Relaxed surfaces of Y11AgReNb3O28 (P1)

Miller indices refer to the conventional cell with roughly a = 7.5 Å, b = 10.5 Å, c = 7.4 Å, alpha = 90.0°, beta = 90.0°, gamma = 90.0°. A slab's termination, or an adsorbate's site, needn't be the most stable one. Unless it was free, the lattice is the bulk crystal's, which may come from another functional.

A (001) slab (2 Ag, 6 Nb, 56 O, 2 Re and 22 Y atoms), relaxed in r2SCAN with the first 34 atoms held:
88
Lattice="7.4452 0 0 0.165 10.5438 0 0 0 30.3621" pbc="T T F"
O 4.84 1.217 12.842
O 2.275 1.182 13.083
O 1.618 6.532 13.075
O 6.117 6.678 13.172
O 5.956 4.101 13.281
Nb 0.115 5.234 13.318
Y 4.032 5.321 13.301
Y 0.262 0.009 13.364
Re 3.89 10.512 13.428
O 2.455 9.255 13.561
O 1.308 3.783 13.653
O 5.172 9.257 13.687
O 3.783 3.856 15.107
O 0.169 9.048 15.116
O 3.692 0.496 15.156
O 0.164 1.284 15.215
Y 2.141 2.44 15.246
Ag 5.767 2.621 15.151
O 0.12 5.922 15.191
O 3.918 6.648 15.207
Y 1.904 7.66 15.203
Y 5.91 7.674 15.295
O 1.564 3.898 16.819
O 2.523 9.151 16.8
O 5.414 9.238 16.86
Y 7.217 0.035 17.044
O 5.93 4.217 17.006
Y 3.652 5.15 16.993
Nb 0.101 5.245 17.054
O 1.748 6.496 17.203
Nb 3.89 10.495 17.203
O 2.375 1.307 17.346
O 5.196 1.205 17.395
O 6.506 6.819 17.387
O 0.2 6.295 7.693
Y 2.041 7.824 7.879
O 4.039 6.796 7.982
O 0.379 9.211 8.142
Y 5.996 7.853 8.174
O 3.398 9.637 8.248
O 1.728 4.184 9.342
O 6.019 4.26 9.344
Nb 0.155 5.3 9.349
Nb 3.781 0.1 9.693
O 5.154 1.388 9.671
Y 3.688 5.426 9.683
O 5.593 9.358 9.709
Y 7.255 0.104 9.797
O 1.815 6.817 9.755
O 2.16 1.035 10.001
O 6.46 6.803 10.014
Y 5.758 3.024 11.296
Y 1.763 2.869 11.415
O 0.234 4.654 11.389
O 3.721 3.93 11.471
O 3.941 6.748 11.464
O 0.254 9.26 11.541
O 3.754 9.721 11.465
O 7.365 1.569 11.561
Y 2.108 7.978 11.582
Y 5.667 8.116 11.578
Y 1.802 2.781 18.827
Y 5.664 2.87 18.848
O 4.005 6.777 18.816
O 7.413 1.517 18.888
O 3.656 3.957 18.896
Y 2.146 8.012 18.864
O 0.191 9.244 18.931
O 0.354 4.542 18.959
Y 5.661 8.16 19.013
O 3.858 9.767 18.996
O 4.675 1.321 20.299
O 1.679 6.383 20.375
O 2.122 1.508 20.622
O 5.893 4.215 20.551
Y 4.014 5.354 20.641
Y 0.228 0.267 20.678
Nb 7.484 5.427 20.744
O 6.168 6.782 20.788
O 2.348 9.525 20.975
Re 3.676 0.05 21.074
O 5.162 9.445 21.223
O 3.575 3.871 22.187
O 0.672 4.454 22.163
O 7.392 1.546 22.354
Y 1.875 2.628 22.541
Ag 5.532 2.745 22.467
O 3.484 0.68 22.69
